Relaxed surfaces of SrNbO3 (Pm-3m)

Miller indices refer to the conventional cell with roughly a = 4.0 Å. A slab's termination, or an adsorbate's site, needn't be the most stable one. Unless it was free, the lattice is the bulk crystal's, which may come from another functional.

A (221) slab (16 Nb, 48 O and 16 Sr atoms), relaxed in r2SCAN with the first 26 atoms held:
80
Lattice="5.7104 0 0 0 17.1311 0 0 0 26.1676" pbc="T T F"
Nb 2.855 0 11.738
O 1.428 4.283 11.738
O 4.283 4.283 11.738
Nb 0 8.566 11.738
O 1.428 12.848 11.738
O 4.283 12.848 11.738
Sr 0 1.903 12.411
O 2.855 1.903 12.411
O 0 10.469 12.411
Sr 2.855 10.469 12.411
Nb 2.855 3.807 13.084
O 1.428 8.09 13.084
O 4.283 8.09 13.084
Nb 0 12.372 13.084
O 1.428 16.655 13.084
O 4.283 16.655 13.084
Sr 0 5.71 13.757
O 2.855 5.71 13.757
O 0 14.276 13.757
Sr 2.855 14.276 13.757
O 1.428 3.331 14.43
O 4.283 3.331 14.43
Nb 2.855 7.614 14.43
O 1.428 11.897 14.43
O 4.283 11.897 14.43
Nb 0 16.179 14.43
O 3.564 8.166 7.537
O 0.546 16.995 7.881
Nb 2.875 6.427 8.095
O 1.173 9.894 8.099
O 3.826 1.348 8.235
Sr 2.678 16.108 8.492
Sr 0.012 7.719 8.659
Nb 2.707 9.293 8.942
Nb 5.463 1.034 9.02
O 4.231 5.404 9.077
O 1.45 5.502 9.071
O 1.434 13.91 9.222
O 4.261 13.959 9.205
Sr 0.068 11.657 9.52
O 0.144 2.865 9.625
Sr 2.742 3.037 9.706
O 2.863 11.384 9.771
Nb 2.875 13.27 10.23
O 1.594 0.571 10.318
Nb 5.691 4.817 10.343
O 4.396 9.08 10.265
O 4.55 0.255 10.542
O 1.613 8.921 10.575
Sr 0.004 15.075 11.011
O 5.663 6.654 11.13
O 2.825 15.237 11.161
Sr 2.852 6.677 11.263
Sr 5.707 9.503 14.905
O 5.68 0.943 15.007
O 2.808 9.525 15.038
Sr 2.86 1.104 15.156
O 4.468 7.259 15.592
O 1.695 15.925 15.625
Nb 2.835 11.362 15.824
O 4.449 15.609 15.85
Nb 0.02 2.91 15.938
O 1.54 7.1 15.903
O 0.008 4.795 16.397
Sr 5.598 13.143 16.461
O 2.999 13.315 16.542
Sr 2.923 4.522 16.647
O 4.289 2.27 16.946
O 1.406 2.22 16.963
O 4.305 10.678 17.097
O 1.376 10.775 17.09
Nb 2.608 15.145 17.148
Nb 5.563 6.886 17.225
Sr 2.867 8.46 17.509
Sr 5.533 0.071 17.675
O 0.971 14.832 17.933
O 4.028 6.285 18.069
Nb 0.02 9.752 18.073
O 3.401 16.316 18.286
O 0.709 8.013 18.63

A (320) slab (20 Nb, 60 O and 20 Sr atoms), relaxed in r2SCAN with the first 36 atoms held:
100
Lattice="8.0757 0 0 0 14.5587 0 0 0 26.599" pbc="T T F"
O 0 5.04 11.62
Nb 2.019 5.04 11.62
O 4.038 5.04 11.62
Nb 6.057 5.04 11.62
O 2.019 12.319 11.62
O 6.057 12.319 11.62
O 2.019 0.56 12.18
O 6.057 0.56 12.18
Sr 0 7.839 12.18
Sr 4.038 7.839 12.18
O 2.019 3.36 12.74
O 6.057 3.36 12.74
O 0 10.639 12.74
Nb 2.019 10.639 12.74
O 4.038 10.639 12.74
Nb 6.057 10.639 12.74
O 2.019 6.159 13.299
O 6.057 6.159 13.299
Sr 0 13.439 13.299
Sr 4.038 13.439 13.299
O 0 1.68 13.859
Nb 2.019 1.68 13.859
O 4.038 1.68 13.859
Nb 6.057 1.68 13.859
O 2.019 8.959 13.859
O 6.057 8.959 13.859
Sr 0 4.48 14.419
Sr 4.038 4.48 14.419
O 2.019 11.759 14.419
O 6.057 11.759 14.419
O 2.019 0 14.979
O 6.057 0 14.979
O 0 7.279 14.979
Nb 2.019 7.279 14.979
O 4.038 7.279 14.979
Nb 6.057 7.279 14.979
O 2.056 7.186 8.012
Sr 8.071 0.133 8.098
O 6.014 10.152 8.407
O 2.083 10.171 8.467
O 8.073 2.796 8.719
Nb 6.032 2.944 8.841
O 4.029 3.064 8.847
O 1.729 12.99 8.847
O 6.358 12.986 8.839
Nb 2.033 2.919 8.853
Sr 0.046 6.005 8.892
Sr 4.025 11.565 8.89
Sr 3.96 5.873 8.957
Nb 2.022 8.525 9.292
O 2.019 1.065 9.371
O 6.058 1.093 9.416
O 6.124 4.726 9.438
O 1.931 4.685 9.527
O 4.073 8.381 9.515
O 8.066 8.457 9.459
Nb 6.008 8.663 9.471
Sr 0.066 11.203 9.619
Nb 2.037 13.91 10.473
O 4.04 13.873 10.508
Nb 6.044 13.898 10.464
O 6.054 6.855 10.725
O 0.001 14.09 10.65
O 2.027 6.903 10.768
O 1.966 9.526 11.153
O 6.149 9.463 11.189
Sr 4.04 2.05 11.251
Sr 8.072 2.098 11.306
Sr 4.034 10.221 15.293
Sr 0.002 10.268 15.348
O 6.004 2.793 15.446
O 2.111 2.856 15.41
O 6.065 5.416 15.831
O 2.017 5.463 15.874
O 4.039 12.788 15.948
O 0.002 13.004 16.091
Nb 2.006 12.979 16.135
Nb 6.075 12.967 16.126
Sr 4.104 1.116 16.98
Nb 1.97 3.655 17.128
O 0.035 3.938 17.084
O 4.028 3.862 17.14
O 5.968 7.633 17.072
O 2.086 7.593 17.161
O 2.02 11.225 17.183
O 6.057 11.254 17.228
Nb 6.06 3.794 17.307
Sr 7.998 6.446 17.642
Sr 8.063 0.754 17.709
Sr 4.084 6.314 17.707
Nb 6.071 9.4 17.746
O 8.067 9.255 17.752
Nb 1.994 9.375 17.758
O 2.321 13.891 17.76
O 5.766 13.888 17.752
O 4.035 9.523 17.879
O 6.121 2.148 18.132
O 1.976 2.167 18.192
Sr 4.033 12.186 18.501
O 6.094 5.132 18.587

A (210) slab (12 Nb, 36 O and 12 Sr atoms), relaxed in r2SCAN with the first 26 atoms held:
60
Lattice="4.0378 0 0 0 18.0578 0 0 0 26.2347" pbc="T T F"
O 0 0.903 11.312
Nb 2.019 0.903 11.312
O 2.019 5.417 11.312
O 0 9.932 11.312
Nb 2.019 9.932 11.312
O 2.019 14.446 11.312
Sr 0 3.612 12.214
O 2.019 8.126 12.214
Sr 0 12.64 12.214
O 2.019 17.155 12.214
O 2.019 1.806 13.117
O 0 6.32 13.117
Nb 2.019 6.32 13.117
O 2.019 10.835 13.117
O 0 15.349 13.117
Nb 2.019 15.349 13.117
Sr 0 0 14.02
O 2.019 4.514 14.02
Sr 0 9.029 14.02
O 2.019 13.543 14.02
O 0 2.709 14.923
Nb 2.019 2.709 14.923
O 2.019 7.223 14.923
O 0 11.738 14.923
Nb 2.019 11.738 14.923
O 2.019 16.252 14.923
O 2.019 14.655 7.643
O 2.019 3.167 7.995
Nb 2.019 16.506 8.069
O 0 16.809 8.052
Sr 0 1.809 8.663
O 2.019 6.194 8.762
Sr 0 10.965 8.982
Nb 2.019 4.452 9.344
Nb 2.019 13.81 9.38
O 2.019 9.287 9.483
O 0 13.621 9.506
O 2.019 18.043 9.477
O 0 4.362 9.628
Sr 0 7.105 10.045
O 2.019 11.828 10.492
O 2.019 2.725 10.607
Sr 0 16.263 10.62
O 2.019 0.79 15.625
O 2.019 9.84 15.572
Sr 0 5.735 15.735
Sr 0 14.269 16.215
O 0 8.243 16.643
Nb 2.019 16.916 16.734
O 0 17.163 16.74
O 2.019 12.395 16.756
Nb 2.019 8.254 16.861
O 2.019 2.85 17.067
Sr 0 1.596 17.371
Sr 0 10.768 17.518
O 2.019 15.263 17.504
O 2.019 6.428 17.554
O 0 4.417 17.991
Nb 2.019 4.521 17.971
O 2.019 9.485 18.235

A (310) slab (16 Nb, 48 O and 16 Sr atoms), relaxed in r2SCAN with the first 36 atoms held:
80
Lattice="8.0757 0 0 0 12.7688 0 0 0 25.615" pbc="T T F"
O 0 3.831 10.892
Nb 2.019 3.831 10.892
O 4.038 3.831 10.892
Nb 6.057 3.831 10.892
Sr 0 10.215 10.892
Sr 4.038 10.215 10.892
O 2.019 1.915 11.531
O 6.057 1.915 11.531
O 2.019 8.3 11.531
O 6.057 8.3 11.531
O 0 0 12.169
Nb 2.019 0 12.169
O 4.038 0 12.169
Nb 6.057 0 12.169
Sr 0 6.384 12.169
Sr 4.038 6.384 12.169
O 2.019 4.469 12.808
O 6.057 4.469 12.808
O 2.019 10.853 12.808
O 6.057 10.853 12.808
Sr 0 2.554 13.446
Sr 4.038 2.554 13.446
O 0 8.938 13.446
Nb 2.019 8.938 13.446
O 4.038 8.938 13.446
Nb 6.057 8.938 13.446
O 2.019 0.638 14.084
O 6.057 0.638 14.084
O 2.019 7.023 14.084
O 6.057 7.023 14.084
O 0 5.108 14.723
Nb 2.019 5.108 14.723
O 4.038 5.108 14.723
Nb 6.057 5.108 14.723
Sr 0 11.492 14.723
Sr 4.038 11.492 14.723
O 2.019 0.596 7.92
O 6.057 0.596 7.92
O 0 11.507 8.468
O 4.038 11.507 8.468
Nb 2.019 11.6 8.467
Nb 6.057 11.6 8.467
Sr 0 5.189 8.683
Sr 4.038 5.189 8.683
O 2.019 9.581 8.933
O 6.057 9.581 8.933
O 2.019 3.4 8.974
O 6.057 3.4 8.974
Sr 0 1.498 9.128
Sr 4.038 1.498 9.128
O 0 7.633 9.601
O 4.038 7.633 9.601
Nb 2.019 7.798 9.589
Nb 6.057 7.798 9.589
O 2.019 11.967 10.341
O 6.057 11.967 10.341
O 2.019 5.791 10.378
O 6.057 5.791 10.378
O 2.019 3.152 15.113
O 6.057 3.152 15.113
O 2.019 8.846 15.654
O 6.057 8.846 15.654
O 0 1.366 15.908
O 4.038 1.366 15.908
Sr 0 7.487 15.979
Sr 4.038 7.487 15.979
Nb 2.019 1.332 16.126
Nb 6.057 1.332 16.126
O 2.019 5.581 16.613
O 6.057 5.581 16.613
O 2.019 12.243 16.687
O 6.057 12.243 16.687
O 0 10.163 16.879
O 4.038 10.163 16.879
Nb 2.019 10.296 16.876
Nb 6.057 10.296 16.876
Sr 0 3.768 17.117
Sr 4.038 3.768 17.117
O 2.019 2.398 17.64
O 6.057 2.398 17.64

A (320) slab (10 Nb, 30 O and 10 Sr atoms), relaxed in r2SCAN with the first 20 atoms held:
50
Lattice="4.0378 0 0 0 14.5587 0 0 0 26.039" pbc="T T F"
Sr 0 2.24 11.06
O 2.019 9.519 11.06
O 0 5.04 11.62
Nb 2.019 5.04 11.62
O 2.019 12.319 11.62
O 2.019 0.56 12.18
Sr 0 7.839 12.18
O 2.019 3.36 12.74
O 0 10.639 12.74
Nb 2.019 10.639 12.74
O 2.019 6.159 13.299
Sr 0 13.439 13.299
O 0 1.68 13.859
Nb 2.019 1.68 13.859
O 2.019 8.959 13.859
Sr 0 4.48 14.419
O 2.019 11.759 14.419
O 2.019 0 14.979
O 0 7.279 14.979
Nb 2.019 7.279 14.979
O 2.019 1.136 7.115
Sr 0 14.466 7.741
O 2.019 6.92 8.006
Nb 2.019 2.459 8.409
O 0 2.581 8.498
O 2.019 10.01 8.46
O 2.019 13.162 8.765
Sr 0 5.653 8.854
Nb 2.019 8.329 9.214
O 0 8.293 9.515
Sr 0 10.957 9.73
O 2.019 3.922 9.89
Nb 2.019 13.96 10.467
O 0 14.08 10.499
O 2.019 6.754 10.653
O 2.019 2.968 15.398
Sr 0 10.32 15.52
O 0 12.886 15.988
O 2.019 5.615 16.078
Nb 2.019 13.004 16.222
O 2.019 8.251 16.768
O 0 4.026 17.142
O 2.019 11.183 17.129
Nb 2.019 3.785 17.178
Sr 0 6.636 17.527
Sr 0 0.928 17.717
O 2.019 14.035 17.74
Nb 2.019 9.565 18.137
O 0 9.449 18.216
O 2.019 2.321 18.283
